Computed properties of Sc2FeSn4Ge2 (I4/mmm)

This crystal was derived from Sc2FeAl4Ge2 (I4/mmm; itself a constructed crystal) by replacing Al by Sn.

How was it computed?
Structure relaxed by r2SCAN in our DFT code. Relaxed separately: the hybrid HSE06 (our DFT code) and PBEsol (our DFT code).

Computing times, on virtual CPUs of a shared AMD EPYC server
Method | k-points | One run
r2SCAN (our DFT code) | 8×8×8 | 83 s on 1 CPU
r2SCAN (VASP) | 8×8×8 | not given
PBEsol (our DFT code) | 8×8×8 | 48 s on 1 CPU
LAK (VASP) | 8×8×8 | not given
HSE06 (our DFT code) | 8×8×8 | 46 s on 16 CPUs
HISS (our DFT code) | 8×8×8 | 1.9 min on 16 CPUs
One run is the wall time to compute the 9-atom cell from scratch, at fixed geometry with those k-points, plus any analysis of its bands, orbitals and charges, which differs between methods.

A machine-learned potential finds that this structure, once disturbed, distorts and gains at least 74 meV per atom. The properties listed below are for a state with no moment on Fe. HSE06 tends to make a metal's bands too wide and its moments too large, so a GGA is often nearer to measurement. The density of states is a broadened average over interpolated bands, and can be 20% or more from the value at the Fermi level itself.

Where are the atoms?
data_Sc2FeSn4Ge2
_symmetry_space_group_name_H-M 'I4/mmm'
_symmetry_Int_Tables_number 139
_cell_length_a 4.456
_cell_length_b 4.456
_cell_length_c 19.253
_cell_angle_alpha 90
_cell_angle_beta 90
_cell_angle_gamma 90
loop_
_atom_site_label
_atom_site_fract_x
_atom_site_fract_y
_atom_site_fract_z
Sn1 0 0.5 0.0765
Sc1 0 0 0.1839
Fe1 0 0 0
Ge1 0 0 0.321

What does the calculation predict?
Method | Formation energy (eV/atom) | Volume per atom (Å³) | Bulk modulus (GPa) | Density of states at E_F (states/eV per atom)
r2SCAN | −0.081 | 21.23 | 81 | 0.19
HSE06 | 0.004 | 21.02 | n/a | 0.11
PBEsol | −0.234 | 20.78 | 82 | 0.23

It has no band gap in r2SCAN, and the states at the Fermi level are mainly Sc d and Fe d. It has none in HSE06 or HISS either. With 11×11×11 k-points in place of 8×8×8, r2SCAN gives a density of states at E_F of 0.24 states/eV per atom. GAM in the program VASP disagrees on the density of states at E_F, giving 0.43 states/eV per atom.

What is known of its stability?
At 0 K, PBEsol finds no imaginary vibration at the zone centre, though the machine-learned potential MACE-MPA-0 finds it unstable, with imaginary vibration in a supercell of 36 atoms (down to 38i cm⁻¹).